Relaxed structures: amorphous SiO2/HfO2 with an oxide layer of 50% Ge and 50% Po

Each slab has the added oxide between SiO2 below and HfO2 above. Learned potentials melted, quenched and relaxed it. DFT then relaxed only its middle, for up to 12 steps.

A slab (Ge4Hf24O112Po4Si24), relaxed in r2SCAN:
168
Lattice="10.5 0 0 0 10.5 0 0 0 30" pbc="T T F"
O 8.393 4.509 5.486
O 8.244 7.063 5.475
O 7.973 9.884 5.56
O 0.347 5.81 5.697
O 7.394 2.097 5.828
O 5.726 4.216 5.96
O 3.001 4.612 5.989
Si 9.213 5.822 6.012
O 9.852 1.128 6.164
Si 8.248 0.815 6.336
Si 7.237 3.66 6.264
Si 8.273 8.459 6.317
O 0.649 3.451 6.407
Si 1.443 4.853 6.5
O 4.195 2.248 6.597
Si 4.308 3.884 6.684
O 9.821 8.393 6.754
Si 0.405 1.994 7.044
O 1.873 1.411 7.295
O 9.158 5.789 7.639
O 1.326 9.439 7.564
Si 3.43 1.327 7.684
O 7.431 8.527 7.732
O 3.8 10.243 7.789
O 7.784 0.582 7.89
O 7.485 3.846 7.877
O 1.698 5.361 8.031
Si 0.031 8.687 8.156
O 4.382 4.26 8.288
O 10.147 2.132 8.439
O 3.086 7.684 8.351
Si 2.68 9.255 8.411
Si 8.338 4.94 8.735
Si 7.905 9.722 8.771
Si 1.965 6.646 8.97
O 0.535 7.417 9.027
O 9.495 9.501 9.1
O 3.798 1.893 9.156
O 7.198 5.782 9.509
Si 4.244 3.356 9.664
O 9.447 4.312 9.719
Si 9.963 2.787 9.918
O 2.321 9.689 9.947
O 7.153 9.677 10.185
O 5.722 3.588 10.298
O 2.472 6.185 10.418
O 8.752 2.017 10.658
Si 6.335 5.037 10.671
O 0.759 2.768 10.882
O 3.201 3.665 10.871
O 5.128 5.99 11.11
O 3.917 8.17 11.334
O 4.239 0.157 11.426
Si 3.663 6.598 11.439
Si 3.066 9.538 11.386
O 7.46 4.864 11.789
O 6.534 1.45 11.921
Si 1.991 3.163 11.871
Po 8.066 9.054 11.998
Si 8.115 1.711 12.101
Si 5.451 0.382 12.452
O 8.807 0.318 12.605
O 2.028 9.508 12.606
O 2.45 1.875 12.789
O 6.243 9.463 12.776
O 1.624 4.301 12.971
O 3.324 6.272 12.962
O 8.374 2.873 13.205
Si 7.978 4.453 13.253
O 10.471 7.821 13.434
O 9.354 5.279 13.58
O 7.959 7.464 13.609
O 4.768 0.976 13.785
O 4.034 3.559 13.929
Si 3.544 2.018 14.005
Ge 2.927 4.943 14.091
Si 9.382 6.834 14.127
Ge 1.17 9.018 14.076
O 6.779 4.846 14.25
Po 5.871 6.705 14.364
O 0.299 10.404 14.64
O 4.235 5.75 15.211
O 2.165 8.118 15.159
O 7.892 9.816 15.274
O 3.037 1.748 15.536
O 1.91 5.255 15.609
O 9.59 6.62 15.724
O 4.786 8.391 15.672
O 6.844 6.98 16.135
Hf 9.531 -0.001 16.211
Po 0.039 4.637 16.32
Hf 6.351 9.432 16.443
O 5.649 0.815 16.507
Hf 3.355 7.205 16.474
O 7.377 4.317 16.845
O 0.07 8.909 16.836
Ge 4.13 1.632 16.92
O 8.534 1.602 17.242
Ge 6.531 5.741 17.526
O 0.446 0.772 17.632
O 4.824 3.053 17.673
O 4.79 6.042 17.722
Hf 9.452 7.55 17.806
O 8.12 9.311 17.755
O 0.237 5.906 17.855
Hf 6.95 2.669 17.953
O 0.342 3.477 18.012
O 2.605 8.036 18.149
O 3.288 0.757 18.182
O 5.657 8.799 18.313
O 7.79 6.509 18.585
Hf 1.132 9.661 18.633
O 2.592 4.787 18.861
Hf 9.914 1.913 19
O 6.335 4.531 19.125
O 6.208 0.872 19.184
O 10.46 8.21 19.273
O 8.285 3.07 19.405
Hf 4.342 4.524 19.564
Po 6.952 9.509 19.625
Hf 0.837 4.775 19.727
Hf 4.142 0.722 20.006
O 10.274 0.145 20.061
Hf 3.161 7.705 20.137
O 2.568 9.742 20.152
O 4.564 2.66 20.375
Hf 7.813 5.194 20.412
O 9.718 5.773 20.423
O 4.638 6.366 20.411
O 0.409 2.907 20.485
O 1.674 6.572 20.738
O 5.134 9.577 20.766
O 7.09 6.824 21.46
O 9.25 8.166 21.753
O 8.65 4.009 21.876
O 3.605 4.492 21.997
O 6.236 1.111 22.106
O 8.943 1.215 22.134
O 6.133 4.557 22.115
O 3.672 7.962 22.121
Hf 10.03 10.022 22.071
O 3.622 1.113 22.157
O 0.851 4.585 22.34
Hf 0.181 6.581 22.322
Hf 5.112 2.839 22.492
Hf 5.218 6.372 22.522
Hf 10.28 2.783 22.599
O 0.922 0.926 22.664
Hf 5.019 10.052 22.835
O 0.944 8.53 22.87
Hf 7.793 7.794 23.194
O 5.818 8.32 23.324
Hf 7.705 4.486 23.518
O 9.097 6.218 23.53
Hf 2.398 4.588 23.642
O 8.533 9.693 23.633
Hf 7.572 1.172 23.671
Hf 2.498 1.308 23.803
Hf 2.639 7.934 23.779
O 3.745 2.909 24.033
O 6.466 2.924 24.001
O 3.824 6.2 24.041
O 6.667 6.159 24.02
O 1.369 6.343 24.083
O 8.941 2.842 24.152
O 1.268 2.918 24.205
O 3.199 9.889 24.228
O 5.956 0.229 24.41

A slab (Ge4Hf24O112Po4Si24), relaxed in r2SCAN:
168
Lattice="10.5 0 0 0 10.5 0 0 0 29" pbc="T T F"
O 4.413 2.258 5.089
O 3.94 5.146 5.14
O 2.058 3.404 5.278
O 4.41 7.723 5.394
O 1.858 6.798 5.549
O 5.436 10.142 5.481
O 2.868 0.084 5.55
Si 3.628 3.621 5.623
O 9.622 7.086 5.598
Si 4.308 0.776 5.838
O 0.536 1.276 5.787
O 7.02 7.79 5.755
Si 3.434 6.524 5.875
Si 5.616 8.594 6.045
O 0.703 9.109 5.968
O 10.113 3.799 6.119
Si 0.883 2.815 6.207
O 7.891 5.193 6.228
Si 0.564 7.515 6.226
Si 8.194 6.815 6.349
Si 1.424 10.497 6.287
O 8.135 2.381 6.94
Si 8.693 3.921 6.892
O 3.928 3.719 7.212
O 4.317 1.161 7.43
O 3.536 6.479 7.485
O 1.507 2.741 7.724
O 5.439 8.671 7.661
O 0.491 7.145 7.822
O 1.609 0.13 7.909
O 8.406 7.182 7.929
O 6.822 0.281 7.958
Si 7.302 1.797 8.224
Si 4.563 2.6 8.167
O 6.127 2.892 8.265
O 8.848 4.271 8.453
Si 1.221 1.483 8.711
Si 6.03 9.64 8.812
O 10.116 1.486 8.884
Si 9.74 7.282 8.868
Si 3.558 6.64 9.134
O 2.355 7.602 9.643
O 9.654 8.697 9.626
O 4.109 2.76 9.696
O 7.788 1.846 9.762
O 3.315 5.195 9.831
O 6.953 8.734 9.802
O 4.811 10.22 9.754
O 4.898 7.222 9.91
Si 8.988 4.644 9.979
O 9.793 6.071 10.003
O 1.816 1.551 10.198
Si 9.316 1.812 10.239
O 7.475 4.857 10.429
Si 3.891 3.997 10.74
O 9.652 3.343 10.775
Si 6.016 7.938 10.883
O 1.075 9.523 11.014
Si 9.97 9.473 11.022
Si 2.003 8.199 11.117
O 9.445 0.508 11.176
Si 4.378 9.997 11.329
O 5.198 4.482 11.576
Si 2.418 1.773 11.703
O 3.357 8.814 11.694
O 2.841 3.345 11.795
Si 6.65 5.178 11.771
O 6.612 6.81 11.845
O 3.784 0.877 11.904
O 5.705 9.224 11.919
O 1.327 7.112 12.077
O 9.407 8.666 12.304
O 1.303 1.424 12.805
O 7.544 4.7 13.007
Po 10.091 6.814 13.225
O 9.21 0.75 13.93
Ge 0.452 0.902 14.245
Po 7.615 2.933 14.186
Po 7.719 9.736 14.252
O 8.66 7.66 14.498
O 0.825 6.67 14.777
O 6.724 0.945 15.126
O 6.148 3.724 15.145
O 0.957 9.97 15.065
O 8.996 3.86 15.366
O 0.618 2.094 15.494
O 6.323 8.146 15.474
O 8.241 9.729 16.208
O 3.936 9.764 16.175
O 1.141 4.669 16.321
Ge 10.429 3.444 16.366
Hf 8.209 7.541 16.532
O 4.313 4.898 16.617
Ge 0.57 6.379 16.58
Ge 5.025 8.492 16.581
O 10.27 8.086 16.681
Hf 6.15 4.389 17.071
Po 0.273 10.033 17.113
Hf 6.751 0.727 17.202
O 9.46 5.922 17.234
O 7.049 6.091 17.285
O 7.305 2.618 17.481
O 1.933 9.088 17.7
O 4.564 7.312 17.8
O 1.82 1.137 17.875
O 4.91 1.526 17.89
O 1.72 6.576 17.929
O 5.74 9.516 17.941
O 10.239 2.923 18.035
Hf 3.461 10.496 18.075
Hf 3.459 5.475 18.266
O 8.312 0.444 18.509
O 8.234 8.132 18.472
O 5.253 4.426 18.94
O 2.695 3.825 19.11
Hf 8.504 6.165 19.237
O 8.106 4.31 19.298
Hf 1.431 2.357 19.406
Hf 8.48 2.438 19.351
Hf 1.597 7.987 19.514
O 0.066 9.353 19.461
Hf 4.852 2.639 19.621
O 3.453 9.232 19.633
Hf 5.288 8.191 19.675
Hf 8.528 9.475 19.907
O 3.222 1.422 20.028
O 3.299 6.685 20.038
O 10.294 6.673 20.049
O 10.183 1.572 20.14
O 6.647 1.819 20.069
O 6.7 6.701 20.1
O 6.626 9.49 20.329
O 1.483 2.734 21.705
O 4.984 2.732 21.703
O 8.485 2.732 21.703
O 1.483 7.985 21.713
O 4.983 7.983 21.708
O 8.488 7.981 21.711
O 1.486 0.207 21.902
O 4.986 0.206 21.9
O 8.49 0.205 21.903
O 1.486 5.459 21.905
O 4.984 5.458 21.904
O 8.487 5.457 21.903
Hf 3.236 1.321 22.188
Hf 6.738 1.32 22.187
Hf 10.237 1.321 22.19
Hf 3.235 6.573 22.196
Hf 6.737 6.57 22.194
Hf 10.236 6.573 22.197
Hf 1.485 3.985 23.291
Hf 4.985 3.983 23.289
Hf 8.486 3.983 23.289
Hf 1.486 9.237 23.295
Hf 4.987 9.236 23.292
Hf 8.488 9.235 23.294
O 3.238 2.69 23.659
O 6.736 2.691 23.657
O 10.233 2.689 23.662
O 3.235 5.131 23.719
O 6.736 5.131 23.717
O 10.236 5.13 23.719
O 3.241 7.942 23.668
O 6.733 7.942 23.662
O 10.234 7.94 23.671
O 3.235 10.383 23.715
O 6.738 10.383 23.714
O 10.238 10.382 23.718

A slab (Ge4Hf24O112Po4Si24), relaxed in r2SCAN:
168
Lattice="10.5 0 0 0 10.5 0 0 0 29" pbc="T T F"
O 0.461 9.756 5.001
O 0.655 1.933 5.107
O 9.621 7.134 5.196
O 3.019 0.403 5.434
O 9.746 4.379 5.5
Si 1.363 0.512 5.61
Si 9.87 8.713 5.695
O 8.379 9.39 5.685
Si 10.28 2.947 6.091
Si 9.252 5.818 6.144
O 5.738 10.232 6.114
O 7.651 5.815 6.55
Si 4.124 10.233 6.491
O 8.962 2.128 6.629
O 4.944 6.432 6.628
O 3.642 8.702 6.552
Si 7.14 9.61 6.742
O 2.16 6.698 7.091
O 0.056 8.493 7.148
O 1.25 0.537 7.227
Si 6.43 6.566 7.342
Si 3.674 7.267 7.263
O 0.745 3.134 7.407
O 6.796 8.162 7.405
O 10.139 5.967 7.5
Si 0.728 7.141 7.743
O 7.773 0.113 7.855
O 4.055 0.388 7.985
Si 8.644 1.46 8.081
Si 0.999 1.764 8.264
O 10.068 1.321 8.941
O 6.143 5.999 8.864
O 3.961 7.389 8.858
O 7.716 2.317 9.124
O 2.222 2.217 9.208
O 0.864 7.35 9.33
Po 3.702 1.089 9.893
Si 4.94 6.525 9.948
O 4.607 4.81 10.231
O 8.919 7.206 10.4
Si 7.967 2.777 10.661
O 9.212 3.769 10.71
Si 0.026 7.084 10.676
O 6.201 7.316 10.839
O 2.25 0.299 11.034
O 3.827 6.904 11.217
O 6.642 3.408 11.293
O 0.431 5.616 11.265
Si 7.668 7.674 11.355
O 7.782 9.335 11.419
Si 5.203 4.118 11.528
O 8.368 1.472 11.644
O 0.454 8.259 11.721
O 0.865 2.991 11.905
Si 10.27 4.267 11.85
O 4.265 2.801 12
O 5.62 0.636 12.063
Po 0.571 1.042 12.232
Ge 7.309 0.192 12.321
O 5.282 5.208 12.714
Si 4.246 6.519 12.693
O 8.008 7.148 12.842
Si 4.711 1.613 13.048
O 9.553 4.437 13.263
Ge 0.747 8.281 13.443
O 4.957 7.768 13.453
O 3.418 0.841 13.551
O 2.992 5.994 13.615
O 2.271 9.079 13.64
O 10.112 9.554 13.979
O 7.494 0.231 14.064
O 0.317 6.728 14.079
O 0.526 1.359 14.254
O 5.659 2.112 14.284
Po 8.905 6.137 14.411
Ge 2.951 10.224 14.923
Si 6.957 1.373 15.089
O 3.769 3.885 15.14
Si 3.322 5.431 15.113
Si 5.009 7.853 15.065
Si 0.043 0.054 15.23
O 8.053 2.542 15.289
O 6.539 8.1 15.473
O 4.586 6.379 15.616
O 4.151 9.117 15.593
O 9.178 7.72 15.944
O 1.432 10.038 15.958
O 3.277 1.08 16.138
O 2.109 5.678 16.14
O 9.463 0.275 16.366
Hf 4.626 2.664 16.434
O 6.17 1.031 16.456
O 8.899 4.873 16.459
Si 8.072 3.477 16.635
Ge 7.721 8.145 16.726
O 6.448 3.813 16.874
O 8.839 2.772 17.867
O 4.113 4.1 17.92
O 7.565 9.457 17.866
O 7.374 6.932 17.998
Hf 2.398 0.404 18.058
O 0.777 4.18 18.134
O 0.738 1.556 18.168
O 4.291 1.625 18.224
Po 2.359 5.545 18.188
O 0.472 6.806 18.255
O 4.428 6.751 18.293
Hf 9.437 0.428 18.453
Hf 5.873 5.286 18.494
Hf 9.601 5.284 18.477
Hf 5.838 0.218 18.659
O 1.026 9.594 18.695
O 3.891 9.599 18.667
O 7.567 1.138 18.966
O 7.739 4.775 18.958
Hf 0.799 2.821 19.791
Hf 4.306 7.988 19.815
Hf 7.662 8.016 19.806
Hf 0.498 8.063 19.809
O 9.264 9.27 19.767
Hf 4.107 2.81 19.889
Hf 7.894 2.966 19.87
O 5.835 3.832 19.925
O 6.03 9.175 19.98
O 2.453 1.374 20.143
O 2.482 4.029 20.057
O 9.685 4.035 20.137
O 9.342 6.722 20.215
O 2.406 7.198 20.197
O 9.616 1.504 20.268
O 5.978 6.623 20.278
O 5.571 1.289 20.355
O 0.674 2.593 21.942
O 4.171 2.594 21.939
O 7.673 2.595 21.94
O 0.677 7.845 21.936
O 4.175 7.844 21.937
O 7.677 7.846 21.936
O 0.673 0.066 22.136
O 4.173 0.067 22.132
O 7.676 0.069 22.134
O 0.671 5.317 22.136
O 4.175 5.318 22.135
O 7.672 5.317 22.134
Hf 2.423 1.181 22.424
Hf 5.925 1.182 22.421
Hf 9.425 1.182 22.425
Hf 2.423 6.431 22.42
Hf 5.923 6.433 22.421
Hf 9.421 6.431 22.422
Hf 0.672 3.845 23.526
Hf 4.173 3.845 23.524
Hf 7.671 3.845 23.524
Hf 0.674 9.093 23.523
Hf 4.173 9.095 23.522
Hf 7.674 9.096 23.522
O 2.424 2.549 23.896
O 5.923 2.549 23.894
O 9.425 2.55 23.897
O 2.423 4.991 23.947
O 5.923 4.991 23.949
O 2.423 7.799 23.891
O 5.926 7.801 23.892
O 9.424 7.8 23.893
O 2.424 10.24 23.949
O 5.923 10.241 23.946
O 9.42 4.991 23.95
O 9.423 10.242 23.951

A slab (Ge4Hf24O112Po4Si24), relaxed in r2SCAN:
168
Lattice="10.5 0 0 0 10.5 0 0 0 29" pbc="T T F"
O 3.448 8.718 5.014
O 6.03 9.548 5.144
O 0.634 7.739 5.169
O 8.596 8.468 5.502
O 4.009 0.845 5.61
Si 2.166 7.961 5.74
Si 4.506 9.771 5.725
O 7.993 0.663 5.775
O 9.42 3.087 5.894
Si 7.485 9.611 5.917
O 9.349 5.873 5.985
O 2.666 6.396 5.966
O 3.148 3.468 6.078
Si 9.773 7.464 6.058
O 10.472 0.589 6.16
Si 9.185 1.55 6.453
Si 3.411 1.947 6.673
Si 9.834 4.478 6.699
Si 2.521 4.906 6.674
O 0.948 4.583 6.848
O 1.863 9.152 6.854
Si 1.078 0.036 7.215
O 2.069 1.305 7.331
O 4.611 9.432 7.323
O 7.209 9.273 7.479
O 10.144 7.732 7.635
O 5.586 4.163 7.749
O 4.399 2.02 7.97
O 3.348 5.159 8.031
O 8.902 1.745 8.054
O 9.188 4.302 8.188
Si 5.838 8.989 8.277
Si 4.033 3.656 8.572
O 0.243 10.16 8.555
O 5.655 7.423 8.666
Si 0.251 8.543 8.924
Si 8.819 2.993 9.067
Si 6.233 4.101 9.188
O 2.583 3.111 9.367
O 7.283 2.961 9.537
O 1.721 8.038 9.48
O 5.752 9.9 9.621
O 6.719 5.525 9.773
O 4.858 3.85 10.021
Si 5.509 6.614 10.039
O 9.805 8.349 10.227
O 3.905 6.681 10.339
O 9.507 3.053 10.558
O 4.011 1.266 10.716
Si 2.798 7.801 10.693
Si 2.828 2.389 10.765
Si 4.764 10.371 10.796
O 3.567 9.256 10.978
O 1.526 1.571 11.375
O 6.142 7.002 11.505
Si 9.225 8.362 11.724
O 8.192 9.604 11.738
Si 8.634 3.143 11.942
O 3.131 3.475 11.917
O 8.66 6.87 12.047
O 5.734 0.002 12.116
O 7.796 1.757 12.134
O 7.65 4.46 12.07
O 2.041 7.534 12.095
Si 7.289 6.04 12.193
Po 1.419 10.343 12.437
Si 7.312 0.248 12.462
O 10.306 8.518 12.931
O 4.189 5.661 13.036
Si 3.098 4.449 13.143
O 9.684 3.32 13.194
O 1.629 5.071 13.414
O 0.047 0.66 13.714
Hf 0.967 6.882 13.732
O 6.678 6.247 13.754
O 4.772 8.19 13.778
O 2.787 10.455 13.899
Si 5.071 6.607 13.981
O 7.401 0.005 14.051
Ge 10.271 2.233 14.406
O 3.582 3.569 14.429
Po 4.618 9.924 14.809
O 9.875 6.376 14.923
O 2.159 7.269 15.254
O 1.046 2.71 15.499
O 8.98 1.911 15.596
O 4.801 6.247 15.555
O 7.939 4.592 15.738
Po 8.116 6.664 15.802
Ge 2.686 3.236 15.866
Hf 7.88 10.478 15.949
O 9.187 8.892 16.172
O 6.356 9.214 16.178
Ge 3.221 6.383 16.321
O 6.654 1.683 16.458
O 3.805 9.252 16.508
Ge 7.787 3.084 16.593
O 2.42 4.834 16.64
O 3.699 2.124 16.722
O 8.994 6.718 17.725
O 8.767 0.24 17.927
O 9.102 3.222 17.891
O 3.644 6.929 17.932
O 6.666 3.568 18.004
O 6.475 7.182 17.99
Hf 5.175 8.678 17.954
Hf 10.079 8.78 17.953
Hf 5.154 2.117 18.16
Po 0.1 5.149 18.166
O 0.961 7.212 18.156
O 0.906 10.389 18.172
O 1.154 3.142 18.267
O 5.897 0.052 18.422
Hf 10.279 1.615 18.583
O 4.225 3.789 18.925
O 3.601 1.401 19.407
O 8.87 8.716 19.504
O 3.66 8.889 19.453
Hf 7.628 6.95 19.563
Hf 2.415 7.211 19.579
Hf 7.523 0 19.651
Hf 2.592 3.243 19.684
Hf 7.773 3.54 19.71
O 9.231 5.151 19.722
Hf 2.344 10.399 19.689
O 1.572 5.239 19.883
O 8.94 1.707 20.016
O 6.417 1.868 20.086
O 6.445 8.669 20.136
O 1.137 1.591 20.199
O 6.659 5.229 20.194
O 1.19 8.697 20.196
O 2.379 3.471 21.791
O 7.629 3.461 21.792
O 2.382 6.959 21.786
O 7.631 6.963 21.789
O 2.381 10.462 21.79
O 7.632 10.457 21.791
O 5.104 3.46 21.985
O 10.352 3.465 21.982
O 5.106 6.96 21.982
O 10.355 6.963 21.979
O 5.106 10.459 21.982
O 10.357 10.465 21.984
Hf 0.97 1.716 22.275
Hf 6.22 1.71 22.275
Hf 0.973 5.214 22.272
Hf 6.221 5.211 22.274
Hf 0.973 8.711 22.27
Hf 6.224 8.71 22.275
Hf 3.636 3.462 23.373
Hf 8.886 3.462 23.375
Hf 3.637 6.959 23.37
Hf 8.889 6.96 23.372
Hf 3.637 10.459 23.372
Hf 8.887 10.46 23.373
O 2.343 1.717 23.744
O 7.593 1.711 23.745
O 2.344 5.217 23.748
O 7.595 5.214 23.745
O 2.345 8.711 23.742
O 7.596 8.712 23.748
O 4.783 1.708 23.797
O 10.034 1.713 23.8
O 4.786 5.21 23.798
O 10.037 5.212 23.798
O 4.786 8.709 23.799
O 10.037 8.71 23.794

A slab (Ge4Hf24O112Po4Si24), relaxed in r2SCAN:
168
Lattice="10.5 0 0 0 10.5 0 0 0 29" pbc="T T F"
O 0.962 0.732 5.129
O 6.463 9.793 5.075
O 8.982 10.395 5.136
O 8.366 7.775 5.313
O 3.79 0.089 5.357
O 9.45 2.54 5.377
O 7.145 3.904 5.456
Si 9.97 1.032 5.737
O 9.337 5.275 5.686
Si 7.912 9.303 5.654
O 4.889 5.607 5.759
O 4.597 8.189 5.804
Si 5.062 9.721 5.913
Si 2.286 0.317 5.993
O 4.737 3.018 5.999
Si 8.681 3.822 6.024
Si 5.747 4.28 6.191
Si 9.066 6.73 6.368
Si 4.341 6.861 6.664
O 0.046 7.358 6.698
O 1.889 9.407 6.705
O 2.49 1.681 6.866
O 2.732 6.909 7.01
Si 3.699 2.698 7.189
Si 1.471 7.931 7.262
O 7.829 9.237 7.288
O 9.979 0.842 7.352
O 5.452 10.163 7.452
O 8.748 3.639 7.644
O 8.011 6.479 7.628
O 3.157 4.156 7.729
O 6.177 4.528 7.742
O 5.326 6.929 7.974
Si 6.609 5.971 8.348
Si 6.807 9.943 8.342
O 4.516 2.015 8.408
O 0.675 4.201 8.368
O 7.604 0.813 8.688
Si 9.235 0.889 8.79
O 1.194 8.09 8.825
Si 9.736 3.748 8.914
Si 2.148 4.154 9.055
O 9.692 2.24 9.566
O 6.497 9.019 9.642
O 9.704 10.12 9.668
O 2.107 2.82 9.949
O 6.738 6.268 9.923
Si 4.933 2.301 9.975
O 9.306 4.793 10.06
O 2.413 5.439 10.079
Si 1.724 8.842 10.102
O 3.383 8.712 10.225
O 1.875 10.499 10.291
O 4.547 3.803 10.412
O 6.454 2.223 10.622
Si 6.999 7.747 10.553
O 4.312 0.985 10.741
O 8.59 7.943 10.662
Si 3.389 10.224 10.924
Si 9.594 9.151 10.952
O 0.575 8.513 11.222
Si 9.222 4.707 11.691
Po 3.61 5.124 11.713
Po 1.238 2.267 11.903
O 6.286 7.679 11.994
O 7.696 4.348 12.052
Ge 6.877 2.837 12.219
O 10.225 3.538 12.203
O 9.155 9.967 12.255
O 2.684 7.136 12.42
O 9.573 6.072 12.451
O 3.28 9.87 12.493
O 2.548 3.67 12.601
O 8.02 1.724 12.922
O 6.592 10.008 13.056
Si 8.074 0.156 13.27
Si 3.2 8.421 13.256
O 5.616 3.204 13.368
Si 6.185 8.463 13.429
Po 0.369 7.028 13.743
O 1.171 1.503 13.859
O 4.662 8.227 13.905
O 1.27 5.389 14.299
O 2.165 8.586 14.491
O 7.099 8.006 14.637
O 8.645 10.398 14.746
O 4.092 4.681 14.942
Ge 5.692 3.955 15.017
O 7.154 4.912 15.246
O 9.608 7.313 15.387
Po 0.336 1.217 15.727
Hf 2.348 4.712 15.934
Hf 8.093 8.941 16.123
O 5.69 2.833 16.34
Hf 8.59 5.716 16.391
Hf 2.809 8.455 16.447
O 1.322 2.804 16.494
O 2.527 6.538 16.529
O 10.418 4.893 16.585
O 1.452 10.102 16.646
O 4.541 9.059 16.907
O 9.502 9.892 17.296
O 9.376 1.987 17.439
O 7.95 7.346 17.441
O 7.071 10.106 17.388
O 3.407 4.145 17.736
O 3.787 1.138 18.041
O 8.415 4.615 18.052
Hf 5.026 2.817 18.204
Hf 10.279 3.629 18.164
Ge 0.447 9.426 18.185
O 2.03 8.43 18.358
Hf 5.175 10.008 18.523
Hf 8.22 0.821 18.671
O 6.295 1.334 18.933
O 10.205 8.03 19.066
O 6.071 4.196 19.244
O 0.863 5.448 19.249
O 0.721 0.22 19.288
O 1.271 2.854 19.317
O 6.089 8.475 19.355
Hf 7.933 7.98 19.475
Hf 2.485 1.089 19.586
Hf 2.604 4.415 19.57
Ge 7.701 4.445 19.751
O 8.794 2.968 19.909
Hf 1.461 7.255 19.863
O 8.596 9.851 19.978
O 3.71 9.973 20.044
O 3.746 2.765 20.086
O 8.419 6.094 20.109
O 3.243 6.279 20.061
O 2.328 0.993 21.718
O 7.581 0.999 21.704
O 2.329 4.482 21.725
O 7.581 4.495 21.704
O 2.331 7.981 21.717
O 7.583 7.992 21.701
O 4.851 0.995 21.901
O 10.106 0.995 21.913
O 4.853 4.493 21.907
O 10.107 4.493 21.916
O 4.855 7.991 21.898
O 10.109 7.995 21.908
Hf 3.734 2.743 22.203
Hf 8.99 2.745 22.195
Hf 3.736 6.241 22.202
Hf 8.992 6.245 22.192
Hf 3.738 9.741 22.195
Hf 8.993 9.745 22.193
Hf 1.074 0.991 23.304
Hf 6.322 0.995 23.286
Hf 1.072 4.49 23.309
Hf 6.325 4.495 23.289
Hf 1.073 7.99 23.302
Hf 6.324 7.994 23.284
O 2.365 2.735 23.682
O 5.173 2.744 23.723
O 7.612 2.748 23.661
O 10.421 2.742 23.733
O 2.364 6.239 23.677
O 5.174 6.248 23.723
O 7.613 6.248 23.656
O 10.421 6.245 23.729
O 2.365 9.736 23.665
O 5.173 9.745 23.716
O 7.612 9.745 23.654
O 10.422 9.742 23.73
